Relaxed structures from a DFT study of the reaction O-H* + Ta(NMe2)5 → O-Ta(NMe2)4* + HNMe2 (first ligand exchange) on α-cristobalite SiO2(101) with 4.9 single silanols per nm²

They can include metastable forms and reference structures, such as a clean host or a free molecule. Learned potentials proposed many of the starting structures, and made any amorphous part.

A slab (C10H46N5O64Si32Ta), relaxed in r2SCAN+rVV10 with the first 40 atoms held:
158
Lattice="12.8567 0 0 -2.0524 12.6918 0 0 0 27.5" pbc="T T F"
H 7.08 2.814 6
H 3.353 5.987 6
H -0.375 9.16 6
H 8.755 12.333 6
H 1.73 0.184 6.474
H 10.859 3.357 6.474
H 7.132 6.53 6.474
H 3.405 9.703 6.474
O 5.86 1.102 7.332
O 2.133 4.275 7.332
O 11.262 7.448 7.332
O 7.535 10.621 7.332
Si 6.589 2.542 7.355
Si 2.862 5.715 7.355
Si -0.866 8.888 7.355
Si 8.264 12.061 7.355
Si 2.254 0.295 7.843
O 9.267 0.518 7.773
Si 11.383 3.467 7.843
O 5.539 3.691 7.773
Si 7.656 6.64 7.843
O 1.812 6.864 7.773
Si 3.929 9.813 7.843
O 10.941 10.037 7.773
O 0 2.816 7.898
O 9.129 5.989 7.898
O 5.402 9.162 7.898
O 1.675 12.335 7.898
Si 5.232 0.017 8.345
O 2.383 1.84 8.29
Si 1.505 3.19 8.345
O 11.512 5.013 8.29
Si 10.634 6.363 8.345
O 7.785 8.186 8.29
Si 6.907 9.536 8.345
O 4.058 11.358 8.29
O 7.806 2.577 8.414
O 4.078 5.75 8.414
O 0.351 8.923 8.414
O 9.481 12.096 8.414
Si 9.103 1.722 8.837
O 10.41 2.671 8.866
Si 5.38 4.893 8.853
O 6.681 5.849 8.863
Si 1.648 8.065 8.857
O 2.954 9.018 8.864
Si 10.775 11.238 8.852
O -0.774 12.188 8.866
O 5.272 0.627 9.839
O 1.555 3.795 9.841
O 10.672 7.005 9.823
O 6.921 10.166 9.831
O 8.867 1.141 10.318
O 10.529 10.682 10.348
O 5.217 4.313 10.353
O 1.443 7.505 10.36
O 9.278 5.276 11.211
Si 4.633 0.352 11.293
O 0.17 2.088 11.278
Si 0.935 3.514 11.301
Si 10.03 6.71 11.268
O 5.518 8.474 11.264
Si 6.287 9.897 11.289
O 1.776 11.638 11.258
O 3.615 1.559 11.64
O -0.101 4.703 11.646
O 8.987 7.881 11.641
O 5.261 11.084 11.663
Si 9.426 1.314 11.818
O 10.889 0.644 11.932
Si 5.726 4.515 11.879
Si 1.943 7.669 11.895
Si 11.06 10.814 11.87
O -0.322 10.177 11.967
O 7.2 3.899 12.11
O 3.421 7.048 12.064
O 9.582 2.865 12.244
Si 12.398 1.049 12.345
O 5.817 6.072 12.279
O 2.038 9.22 12.339
O -1.672 12.359 12.348
O 5.785 0.343 12.428
O 2.094 3.516 12.431
Si 8.753 4.248 12.354
O 11.2 6.714 12.384
Si 4.953 7.436 12.379
O 7.47 9.905 12.391
Si 1.19 10.593 12.357
O 8.402 0.552 12.797
Si 3.445 2.695 12.782
O 4.698 3.714 12.835
Si -0.345 5.848 12.764
O 0.925 6.843 12.846
Si 8.769 9.024 12.77
O 10.053 10.005 12.841
Si 5.093 12.232 12.797
O 12.483 1.815 13.781
O 8.981 4.932 13.818
O 1.326 11.225 13.843
O 5.047 8.091 13.859
H 1.114 12.153 13.991
H 9.891 4.908 14.148
O 3.291 1.939 14.215
O -0.708 5.136 14.187
H 5.922 8.275 14.221
O 8.439 8.332 14.204
H -0.334 4.258 14.328
H 8.726 7.421 14.33
O 5.045 11.619 14.296
H 8.162 12.606 14.334
H 12.113 1.362 14.547
H 4.328 11.01 14.503
H 7.882 1.814 14.811
H 6.131 2.014 14.76
H 3.903 2.186 14.915
H 10.054 2.169 15.221
H 7.745 11.227 15.338
C 7.034 2.203 15.367
H 7.135 3.295 15.449
C 8.169 12.229 15.365
H 9.225 12.143 15.684
H 3.12 12.571 15.771
H 2.708 10.865 16.025
H 6.709 9.119 16.142
C 10.047 1.73 16.235
N 9.477 0.401 16.254
H 5.053 9.632 16.538
C 2.898 11.824 16.534
H 11.092 1.714 16.593
N 6.941 1.574 16.663
H 4.86 1.965 16.853
H 9.492 2.414 16.876
C 6.051 9.485 16.946
H 1.948 12.094 17.023
H 8.571 10.086 17.197
C 5.812 2.118 17.392
Ta 5.813 12.603 17.415
H 5.926 3.201 17.539
N 6.565 10.715 17.505
N 3.975 11.724 17.489
H 6.003 8.686 17.701
C 7.925 10.509 17.979
H 3.361 9.786 18.108
H 8.367 11.448 18.315
H 5.704 1.645 18.369
C 3.624 10.771 18.523
H 8.198 2.59 18.778
H 7.936 9.803 18.823
H 2.75 11.122 19.091
H 4.447 10.627 19.223
N 8.27 0.542 19.251
C 8.413 1.939 19.623
H 9.432 2.15 19.975
H 6.378 11.323 20.115
H 7.724 2.197 20.439
C 6.438 12.372 20.399
H 7.43 12.552 20.837
H 5.692 12.563 21.183

A slab (C10H46N5O64Si32Ta), relaxed in r2SCAN+rVV10 with the first 40 atoms held:
158
Lattice="12.8567 0 0 -2.0524 12.6918 0 0 0 27.5" pbc="T T F"
H 7.08 2.814 6
H 3.353 5.987 6
H -0.375 9.16 6
H 8.755 12.333 6
H 1.73 0.184 6.474
H 10.859 3.357 6.474
H 7.132 6.53 6.474
H 3.405 9.703 6.474
O 5.86 1.102 7.332
O 2.133 4.275 7.332
O 11.262 7.448 7.332
O 7.535 10.621 7.332
Si 6.589 2.542 7.355
Si 2.862 5.715 7.355
Si -0.866 8.888 7.355
Si 8.264 12.061 7.355
Si 2.254 0.294 7.843
O 9.266 0.518 7.774
Si 11.383 3.467 7.843
O 5.539 3.691 7.774
Si 7.656 6.64 7.843
O 1.812 6.864 7.774
Si 3.929 9.813 7.843
O 10.942 10.037 7.774
O 0 2.816 7.898
O 9.129 5.989 7.898
O 5.402 9.162 7.898
O 1.675 12.335 7.898
Si 5.232 0.017 8.345
O 2.383 1.84 8.29
Si 1.505 3.19 8.345
O 11.512 5.013 8.29
Si 10.634 6.363 8.345
O 7.785 8.186 8.29
Si 6.907 9.536 8.345
O 4.058 11.358 8.29
O 7.806 2.577 8.414
O 4.078 5.75 8.414
O 0.351 8.923 8.414
O 9.48 12.096 8.414
Si 10.776 11.238 8.845
Si 9.107 1.72 8.853
O 10.408 2.677 8.863
Si 5.378 4.892 8.855
O 6.68 5.847 8.864
Si 1.65 8.066 8.856
O 2.953 9.02 8.864
O -0.775 12.189 8.866
O 5.258 0.619 9.842
O 1.525 3.835 9.824
O 10.664 7.008 9.822
O 6.926 10.183 9.821
O 10.535 10.646 10.326
O 8.933 1.154 10.355
O 5.19 4.325 10.358
O 1.459 7.506 10.361
O 0.087 2.164 11.243
O 9.19 5.351 11.223
O 5.454 8.528 11.222
Si 4.607 0.4 11.301
Si 0.863 3.585 11.268
Si 9.982 6.763 11.256
Si 6.247 9.943 11.26
O 1.733 11.7 11.327
O 3.611 1.64 11.596
O -0.162 4.785 11.613
O 8.964 7.97 11.587
O 5.24 11.156 11.6
Si 11.039 10.848 11.847
Si 9.404 1.377 11.89
Si 5.658 4.544 11.895
Si 1.919 7.718 11.901
O -0.356 10.199 12.029
O 7.132 3.94 12.149
O 10.874 0.766 12.151
O 3.393 7.113 12.15
O -1.67 12.415 12.213
O 9.519 2.947 12.258
O 5.769 6.113 12.262
O 2.015 9.273 12.315
O 5.763 0.414 12.432
Si 12.43 1.111 12.371
O 2.026 3.607 12.393
Si 8.68 4.319 12.371
O 11.135 6.774 12.393
Si 4.941 7.495 12.368
O 7.405 9.941 12.388
Si 1.156 10.642 12.414
Si 3.353 2.748 12.746
Si -0.398 5.916 12.75
Si 8.728 9.085 12.74
O 8.346 0.612 12.833
O 0.871 6.911 12.839
O 9.991 10.092 12.824
Si 5.056 12.265 12.775
O 4.608 3.764 12.85
O -0.165 1.757 13.844
O 8.913 5.021 13.827
O 5.166 8.197 13.822
O 1.286 11.349 13.859
H 0.755 1.736 14.147
H 6.08 8.238 14.137
O 3 2 14.152
H 9.818 4.974 14.167
O -0.748 5.211 14.178
O 8.402 8.35 14.157
H 4.736 10.602 14.224
O 4.94 11.544 14.22
H 3.381 1.122 14.283
H 8.711 7.443 14.263
H -0.341 4.358 14.365
H -0.876 9.291 14.369
H -1.132 11.698 14.607
H 0.894 10.936 14.681
H 2.032 8.22 14.913
H 2.863 9.706 15.406
C -0.77 9.203 15.457
H 4.973 0.29 15.628
H -0.127 8.355 15.674
C 2.6 8.696 15.726
C -1.141 11.528 15.689
H 3.526 8.119 15.846
H 11.081 8.986 15.845
N -0.235 10.433 16.044
H 10.677 11.31 15.962
H -0.845 12.454 16.182
H 3.364 0.431 16.388
C 4.426 0.262 16.579
H 1.013 6.811 16.612
H 4.609 11.572 16.723
N 1.848 8.721 16.969
H 4.785 1.093 17.202
N 2.574 11.68 17.245
C 1.554 7.369 17.391
H 2.477 6.806 17.593
C 3.965 11.466 17.604
Ta 1.089 10.466 17.67
H 4.106 10.467 18.016
H 10.792 10.794 18.086
H 0.944 7.37 18.295
H 10.669 12.55 18.303
H 4.294 12.196 18.355
N -0.245 11.74 18.532
C -1.682 11.64 18.657
H 3.233 8.778 19.045
H 1.885 1.048 19.196
C 2.317 0.066 19.437
H 3.402 0.145 19.365
N 1.375 9.662 19.514
H 10.872 11.502 19.706
C 2.55 8.888 19.884
H 2.279 7.881 20.234
H -0.433 10.241 20.425
H 0.011 12.54 20.485
C 0.468 9.677 20.647
H 3.085 9.38 20.708
H 0.171 8.655 20.925
H 0.948 10.118 21.533

A slab (C8H39N4O64Si32Ta), relaxed in r2SCAN+rVV10 with the first 40 atoms held:
148
Lattice="12.8567 0 0 -2.0524 12.6918 0 0 0 27.5" pbc="T T F"
H 7.08 2.814 6
H 3.353 5.987 6
H -0.375 9.16 6
H 8.755 12.333 6
H 1.73 0.184 6.474
H 10.859 3.357 6.474
H 7.132 6.53 6.474
H 3.405 9.703 6.474
O 5.86 1.102 7.332
O 2.133 4.275 7.332
O 11.262 7.448 7.332
O 7.535 10.621 7.332
Si 6.589 2.542 7.355
Si 2.862 5.715 7.355
Si -0.866 8.888 7.355
Si 8.264 12.061 7.355
Si 2.254 0.295 7.843
O 9.267 0.518 7.773
Si 11.383 3.467 7.843
O 5.539 3.691 7.773
Si 7.656 6.64 7.843
O 1.812 6.864 7.773
Si 3.929 9.813 7.843
O 10.941 10.037 7.773
O 0 2.816 7.898
O 9.129 5.989 7.898
O 5.402 9.162 7.898
O 1.675 12.335 7.898
Si 5.232 0.017 8.345
O 2.383 1.84 8.29
Si 1.505 3.19 8.345
O 11.512 5.013 8.29
Si 10.634 6.363 8.345
O 7.785 8.186 8.29
Si 6.907 9.536 8.345
O 4.058 11.358 8.29
O 7.806 2.577 8.414
O 4.078 5.75 8.414
O 0.351 8.923 8.414
O 9.481 12.096 8.414
Si 9.107 1.721 8.847
O 10.407 2.678 8.862
Si 5.377 4.888 8.852
O 6.679 5.846 8.865
Si 1.652 8.067 8.859
O 2.955 9.02 8.863
Si 10.778 11.239 8.851
O -0.775 12.192 8.865
O 5.276 0.668 9.812
O 1.529 3.827 9.827
O 10.668 6.998 9.825
O 6.874 10.174 9.833
O 8.932 1.143 10.342
O 5.184 4.279 10.338
O 10.559 10.67 10.347
O 1.475 7.527 10.375
Si 4.596 0.402 11.244
O 0.065 2.168 11.245
O 9.176 5.352 11.231
O 1.767 11.67 11.189
Si 0.862 3.58 11.269
Si 9.981 6.758 11.258
O 5.479 8.518 11.31
Si 6.24 9.951 11.303
O 3.545 1.598 11.541
O -0.143 4.797 11.605
O 8.975 7.976 11.578
O 5.222 11.137 11.701
Si 9.393 1.365 11.876
Si 5.649 4.488 11.875
Si 1.93 7.73 11.92
Si 11.063 10.869 11.873
O 7.129 3.898 12.137
O -0.316 10.259 12.057
O 10.861 0.751 12.152
O 9.524 2.936 12.243
O 5.75 6.055 12.222
O 3.393 7.111 12.19
O 2.036 9.288 12.341
O -1.675 12.432 12.265
O 5.735 0.454 12.38
Si 12.409 1.122 12.38
O 2.021 3.58 12.4
Si 8.671 4.299 12.362
O 11.13 6.76 12.398
Si 4.955 7.447 12.412
O 7.449 9.973 12.383
Si 1.215 10.681 12.355
Si 3.336 2.688 12.718
Si -0.391 5.917 12.75
Si 8.752 9.092 12.732
O 8.33 0.609 12.815
O 4.609 3.685 12.828
O 0.862 6.934 12.847
O 10.035 10.074 12.841
Si 4.996 12.295 12.828
O -0.21 1.803 13.846
O 8.891 4.979 13.832
O 1.358 11.491 13.754
O 5.208 8.016 13.91
H 3.26 0.961 14.12
O 3.014 1.899 14.11
O 8.413 8.341 14.142
H 0.703 1.763 14.165
H 9.803 4.959 14.157
O -0.73 5.184 14.167
H 8.712 7.429 14.236
H 6.122 8.202 14.16
H -0.377 4.296 14.295
O 4.768 11.723 14.293
H 2.014 11.249 14.455
H 6.845 2.543 14.651
H 7.082 12.028 14.779
H 2.019 9.026 15.117
H 8.114 1.433 15.189
H 3.775 9.189 15.197
H 7.752 10.486 15.331
C 7.262 2.024 15.524
C 2.852 9.362 15.75
C 7.36 11.456 15.659
H 4.662 2.547 15.965
N 2.702 10.774 16.098
H 0.597 10.852 16.068
N 6.257 1.186 16.158
H 7.626 2.785 16.226
H 8.178 11.984 16.168
Ta 4.371 11.924 16.256
H 2.852 8.727 16.647
N 6.239 11.28 16.575
C 5.187 1.979 16.738
C 1.428 11.022 16.762
H 1.371 12.053 17.115
H 4.465 1.34 17.247
H 7.12 9.565 17.421
H 5.59 2.69 17.472
H 1.281 10.358 17.621
C 6.697 10.529 17.732
H 7.491 11.072 18.264
N 4.042 11.966 18.264
H 5.886 10.335 18.429
H 7.146 1.082 18.515
H 3.164 10.069 18.525
C 6.711 0.282 19.112
C 3.476 10.933 19.108
H 2.612 11.302 19.678
H 5.458 12.536 19.727
H 5.977 0.719 19.803
H 4.212 10.584 19.848

A slab (C8H39N4O64Si32Ta), relaxed in r2SCAN+rVV10 with the first 40 atoms held:
148
Lattice="12.8567 0 0 -2.0524 12.6918 0 0 0 27.5" pbc="T T F"
H 7.08 2.814 6
H 3.353 5.987 6
H -0.375 9.16 6
H 8.755 12.333 6
H 1.73 0.184 6.474
H 10.859 3.357 6.474
H 7.132 6.53 6.474
H 3.405 9.703 6.474
O 5.86 1.102 7.332
O 2.133 4.275 7.332
O 11.262 7.448 7.332
O 7.535 10.621 7.332
Si 6.589 2.542 7.355
Si 2.862 5.715 7.355
Si -0.866 8.888 7.355
Si 8.264 12.061 7.355
Si 2.254 0.295 7.843
O 9.267 0.518 7.773
Si 11.383 3.467 7.843
O 5.539 3.691 7.773
Si 7.656 6.64 7.843
O 1.812 6.864 7.773
Si 3.929 9.813 7.843
O 10.941 10.037 7.773
O 0 2.816 7.898
O 9.129 5.989 7.898
O 5.402 9.162 7.898
O 1.675 12.335 7.898
Si 5.232 0.017 8.345
O 2.383 1.84 8.29
Si 1.505 3.19 8.345
O 11.512 5.013 8.29
Si 10.634 6.363 8.345
O 7.785 8.186 8.29
Si 6.907 9.536 8.345
O 4.058 11.358 8.29
O 7.806 2.577 8.414
O 4.078 5.75 8.414
O 0.351 8.923 8.414
O 9.481 12.096 8.414
Si 9.106 1.721 8.846
O 10.407 2.679 8.862
Si 5.376 4.887 8.855
O 6.678 5.845 8.865
Si 1.652 8.069 8.862
O 2.957 9.018 8.862
Si 10.779 11.239 8.851
O -0.775 12.193 8.864
O 5.28 0.666 9.815
O 1.522 3.834 9.823
O 10.647 6.995 9.83
O 6.905 10.159 9.832
O 8.926 1.142 10.34
O 5.181 4.283 10.344
O 1.467 7.555 10.387
O 10.567 10.675 10.351
Si 4.586 0.4 11.24
O 0.02 2.205 11.239
O 1.753 11.673 11.18
Si 0.839 3.603 11.259
O 9.131 5.386 11.259
Si 9.958 6.78 11.267
O 5.473 8.524 11.319
Si 6.241 9.951 11.286
O 3.543 1.604 11.528
O -0.149 4.835 11.589
O 8.971 8.013 11.593
O 5.232 11.167 11.599
Si 9.369 1.384 11.875
Si 5.621 4.493 11.889
Si 1.908 7.769 11.937
Si 11.055 10.902 11.879
O -0.33 10.297 12.101
O 10.834 0.771 12.17
O 9.501 2.957 12.223
O 7.1 3.909 12.173
O 5.71 6.06 12.237
O 3.37 7.145 12.204
O -1.692 12.472 12.246
O 5.722 0.43 12.387
Si 12.383 1.154 12.377
O 1.997 3.585 12.39
Si 8.645 4.315 12.381
O 11.109 6.776 12.406
Si 4.934 7.463 12.426
O 2.012 9.324 12.371
O 7.424 9.998 12.391
Si 1.204 10.726 12.386
Si 3.305 2.683 12.709
Si -0.405 5.94 12.747
Si 8.739 9.133 12.743
O 8.294 0.636 12.809
O 4.578 3.681 12.834
O 10.011 10.126 12.846
Si 5.006 12.271 12.769
O 0.838 6.965 12.855
O 1.348 11.592 13.748
O -0.227 1.831 13.844
O 8.883 4.962 13.862
O 5.189 8.033 13.922
H 3.148 0.917 14.056
O 2.96 1.872 14.083
H 0.689 1.79 14.155
H 9.801 4.954 14.164
O -0.74 5.185 14.155
H 6.106 8.208 14.17
O 8.394 8.408 14.164
O 4.793 11.565 14.185
H -0.388 4.295 14.27
H 8.758 7.529 14.313
H 8.005 12.193 14.375
H 2.033 11.451 14.479
H 5.99 1.727 14.611
H 3.523 9.427 14.959
H 7.158 10.843 15.141
H 9.687 1.78 15.234
H 1.766 9.448 15.189
C 7.589 11.83 15.322
C 5.846 2.156 15.608
H 4.824 2.543 15.651
H 6.548 2.993 15.71
C 2.729 9.696 15.655
N 8.647 0.057 15.853
N 2.804 11.119 15.995
H 8.425 11.707 16.025
C 9.252 1.337 16.143
Ta 4.689 12.125 16.081
H 0.718 11.257 16.309
H 8.519 2.033 16.55
H 2.817 9.049 16.538
N 6.071 1.161 16.65
C 1.66 11.5 16.818
H 10.074 1.239 16.869
H 1.675 12.573 17.016
N 5.208 11.128 17.739
H 1.634 10.978 17.787
C 5.856 1.682 17.985
H 7.146 11.941 17.956
H 4.826 2.043 18.095
H 3.381 10.136 18.111
H 6.527 2.528 18.182
H 7.054 10.183 18.192
H 4.82 9.125 18.317
C 4.409 10.135 18.446
C 6.535 11.138 18.352
H 6.04 0.907 18.727
H 6.436 11.272 19.436
H 4.418 10.353 19.522

A slab (C8H39N4O64Si32Ta), relaxed in r2SCAN+rVV10 with the first 40 atoms held:
148
Lattice="12.8567 0 0 -2.0524 12.6918 0 0 0 27.5" pbc="T T F"
H 7.08 2.814 6
H 3.353 5.987 6
H -0.375 9.16 6
H 8.755 12.333 6
H 1.73 0.184 6.474
H 10.859 3.357 6.474
H 7.132 6.53 6.474
H 3.405 9.703 6.474
O 5.86 1.102 7.332
O 2.133 4.275 7.332
O 11.262 7.448 7.332
O 7.535 10.621 7.332
Si 6.589 2.542 7.355
Si 2.862 5.715 7.355
Si -0.866 8.888 7.355
Si 8.264 12.061 7.355
Si 2.254 0.295 7.843
O 9.267 0.518 7.773
Si 11.383 3.467 7.843
O 5.539 3.691 7.773
Si 7.656 6.64 7.843
O 1.812 6.864 7.773
Si 3.929 9.813 7.843
O 10.941 10.037 7.773
O 0 2.816 7.898
O 9.129 5.989 7.898
O 5.402 9.162 7.898
O 1.675 12.335 7.898
Si 5.232 0.017 8.345
O 2.383 1.84 8.29
Si 1.505 3.19 8.345
O 11.512 5.013 8.29
Si 10.634 6.363 8.345
O 7.785 8.186 8.29
Si 6.907 9.536 8.345
O 4.058 11.358 8.29
O 7.806 2.577 8.414
O 4.078 5.75 8.414
O 0.351 8.923 8.414
O 9.481 12.096 8.414
Si 5.379 4.894 8.846
Si 9.103 1.719 8.851
O 10.406 2.673 8.864
O 6.68 5.851 8.862
Si 1.649 8.061 8.854
O 2.951 9.019 8.865
Si 10.781 11.241 8.86
O -0.77 12.191 8.862
O 5.23 0.64 9.833
O 1.556 3.839 9.816
O 10.655 6.995 9.829
O 6.924 10.174 9.826
O 8.877 1.153 10.347
O 5.198 4.319 10.342
O 1.456 7.463 10.345
O 10.596 10.713 10.38
O 0.063 2.151 11.149
Si 0.849 3.565 11.234
O 9.153 5.364 11.245
O 5.417 8.548 11.239
Si 4.569 0.428 11.287
Si 9.979 6.759 11.269
Si 6.237 9.946 11.262
O 1.741 11.698 11.319
O -0.184 4.774 11.532
O 3.564 1.647 11.607
O 8.993 7.994 11.601
O 5.241 11.171 11.596
Si 9.374 1.368 11.873
Si 5.641 4.559 11.877
Si 1.902 7.672 11.888
Si 11.04 10.933 11.928
O 10.846 0.755 12.069
O 9.485 2.936 12.25
O 7.102 3.935 12.168
O 5.78 6.13 12.231
O 3.382 7.088 12.163
O 1.991 9.238 12.244
O -0.356 10.309 12.2
O -1.711 12.492 12.343
O 5.751 0.467 12.393
Si 12.377 1.195 12.353
O 1.975 3.581 12.394
Si 8.653 4.311 12.379
O 11.131 6.733 12.407
Si 4.926 7.491 12.372
O 7.388 9.939 12.399
Si 1.205 10.636 12.428
Si -0.403 5.849 12.722
Si 8.73 9.106 12.749
Si 5.012 12.288 12.747
O 8.338 0.589 12.847
Si 3.326 2.761 12.762
O 4.549 3.825 12.806
O 0.86 6.86 12.831
O 9.971 10.136 12.853
O -0.322 2.057 13.709
O 8.896 4.984 13.849
O 5.164 8.162 13.843
O 1.448 11.217 13.923
H -0.529 4.08 14.06
O -0.7 5.038 14.106
O 3.142 2.044 14.187
H 9.807 4.935 14.169
H 6.08 8.145 14.153
O 8.394 8.363 14.162
H 2.362 11.394 14.178
O 4.668 11.562 14.167
H 8.748 7.475 14.284
H 4.995 10.665 14.294
H 0.309 1.836 14.484
H 5.614 2.003 14.457
H 6.431 3.524 14.858
H 2.563 4.942 15.041
H -0.309 12.343 15.148
H 10.78 12.439 15.104
C 5.926 2.644 15.278
C -1.186 12.689 15.698
H 6.685 2.101 15.865
H 1.203 5.606 15.948
N 0.944 1.438 15.953
C 2.199 5.164 16.049
H 11.695 1.557 16.122
Ta 2.885 2.325 16.09
N 4.801 3.036 16.106
H 2.878 5.905 16.489
H -1.26 12.115 16.63
C -0.258 1.879 16.655
H -0.279 2.966 16.727
N 2.155 3.958 16.865
H 5.875 4.691 16.851
H 5.43 0.852 17.009
C 5.296 3.83 17.216
N 3.384 1.006 17.499
H 2.629 12.04 17.563
C 4.707 0.437 17.705
H 12.528 1.464 17.673
H 4.478 4.199 17.834
H 5.969 3.244 17.861
C 1.666 4.186 18.206
H 0.653 4.607 18.191
H 1.454 0.801 18.334
H 0.355 11.999 18.312
C 2.457 0.396 18.439
H 5.056 0.624 18.73
H 2.312 4.895 18.742
H 1.641 3.253 18.77
H 2.797 0.588 19.466

A slab (C8H39N4O64Si32Ta), relaxed in r2SCAN+rVV10 with the first 40 atoms held:
148
Lattice="12.8567 0 0 -2.0524 12.6918 0 0 0 27.5" pbc="T T F"
H 7.08 2.814 6
H 3.353 5.987 6
H -0.375 9.16 6
H 8.755 12.333 6
H 1.73 0.184 6.474
H 10.859 3.357 6.474
H 7.132 6.53 6.474
H 3.405 9.703 6.474
O 5.86 1.102 7.332
O 2.133 4.275 7.332
O 11.262 7.448 7.332
O 7.535 10.621 7.332
Si 6.589 2.542 7.355
Si 2.862 5.715 7.355
Si -0.866 8.888 7.355
Si 8.264 12.061 7.355
Si 2.254 0.294 7.843
O 9.266 0.518 7.774
Si 11.383 3.467 7.843
O 5.539 3.691 7.774
Si 7.656 6.64 7.843
O 1.812 6.864 7.774
Si 3.929 9.813 7.843
O 10.942 10.037 7.774
O 0 2.816 7.898
O 9.129 5.989 7.898
O 5.402 9.162 7.898
O 1.675 12.335 7.898
Si 5.232 0.017 8.345
O 2.383 1.84 8.29
Si 1.505 3.19 8.345
O 11.512 5.013 8.29
Si 10.634 6.363 8.345
O 7.785 8.186 8.29
Si 6.907 9.536 8.345
O 4.058 11.358 8.29
O 7.806 2.577 8.414
O 4.078 5.75 8.414
O 0.351 8.923 8.414
O 9.48 12.096 8.414
Si 9.106 1.72 8.851
O 10.407 2.677 8.863
Si 5.377 4.888 8.851
O 6.678 5.847 8.865
Si 1.651 8.069 8.861
O 2.957 9.017 8.863
Si 10.778 11.239 8.851
O -0.775 12.192 8.865
O 5.287 0.659 9.818
O 1.522 3.837 9.821
O 10.676 7 9.822
O 6.882 10.159 9.838
O 5.185 4.273 10.335
O 10.555 10.676 10.349
O 8.928 1.153 10.351
O 1.459 7.552 10.384
Si 4.602 0.399 11.249
O 0.044 2.182 11.231
O 9.131 5.382 11.21
Si 9.962 6.774 11.242
O 1.776 11.667 11.2
Si 0.841 3.593 11.255
O 5.442 8.55 11.342
Si 6.238 9.964 11.308
O 3.549 1.601 11.522
O 8.973 8.009 11.539
O -0.162 4.812 11.589
O 5.258 11.19 11.671
Si 9.379 1.397 11.886
Si 5.626 4.497 11.876
Si 1.899 7.752 11.935
Si 11.052 10.885 11.876
O -0.327 10.283 12.068
O 10.843 0.783 12.173
O 9.513 2.976 12.227
O 7.106 3.919 12.172
O 5.716 6.068 12.206
O 3.359 7.123 12.195
O -1.697 12.451 12.263
O 5.728 0.452 12.402
Si 12.395 1.145 12.378
O 2.001 3.587 12.383
Si 8.652 4.332 12.353
O 11.096 6.758 12.398
Si 4.919 7.455 12.42
O 2.008 9.303 12.384
O 7.437 9.969 12.399
Si 1.201 10.707 12.383
Si 3.31 2.685 12.697
Si -0.418 5.922 12.742
Si 8.751 9.093 12.724
O 8.312 0.671 12.843
O 4.577 3.692 12.821
O 0.826 6.947 12.849
O 10.022 10.09 12.842
Si 5.014 12.313 12.829
O -0.204 1.837 13.837
O 8.899 5.026 13.816
O 1.315 11.551 13.761
O 5.163 7.983 13.935
H 3.14 0.915 14.032
H 0.717 1.808 14.136
O 2.961 1.872 14.071
H 9.817 5.004 14.123
O 8.445 8.297 14.115
O -0.757 5.17 14.151
H 8.737 7.379 14.167
H 6.083 8.092 14.209
H -0.418 4.274 14.259
O 4.811 11.665 14.267
H 1.991 11.404 14.493
H 8.138 2.625 14.923
H 5.649 2.792 14.853
H 6.364 10.142 14.868
H 3.719 9.468 15.114
H 1.966 9.29 15.238
H 7.907 10.683 15.541
C 5.653 2.289 15.825
C 2.859 9.67 15.752
C 6.908 10.302 15.792
H 8.879 1.339 15.889
N 6.778 1.384 15.935
H 4.706 1.753 15.923
C 8.06 2.059 15.857
N 2.732 11.107 16.022
Ta 4.503 12.155 16.199
H 7.05 9.342 16.304
H 0.64 11.107 16.257
H 5.687 3.06 16.607
H 8.179 2.769 16.688
H 2.964 9.094 16.682
N 6.202 11.241 16.652
C 1.541 11.379 16.82
H 1.478 12.438 17.072
H 7.975 11.781 17.638
H 1.533 10.804 17.753
C 6.962 11.432 17.878
N 4.105 12.47 18.162
H 6.493 1.841 18.34
H 7.069 10.487 18.428
H 3.772 10.408 18.459
H 6.491 12.166 18.526
C 6.241 0.984 18.959
C 3.84 11.336 19.03
H 5.291 1.188 19.473
H 2.906 11.464 19.593
H 7.008 0.889 19.743
H 4.647 11.214 19.768
